Relaxed crystal structures

Sc7Sb2Te2 (Imm2), relaxed in r2SCAN+rVV10:
{"group": "Imm2", "cell": {"a": 4.043, "b": 14.435, "c": 8.908}, "sites": [["Sc", "2a", 0, 0, 0], ["Sc", "4d", 0, 0.1217, 0.403], ["Sc", "4d", 0, 0.3235, 0.6186], ["Sc", "4d", 0, 0.3499, 0.2189], ["Sb", "4d", 0, 0.2347, 0.9178], ["Te", "2a", 0, 0, 0.663], ["Te", "2b", 0, 0.5, 0.7594]]}
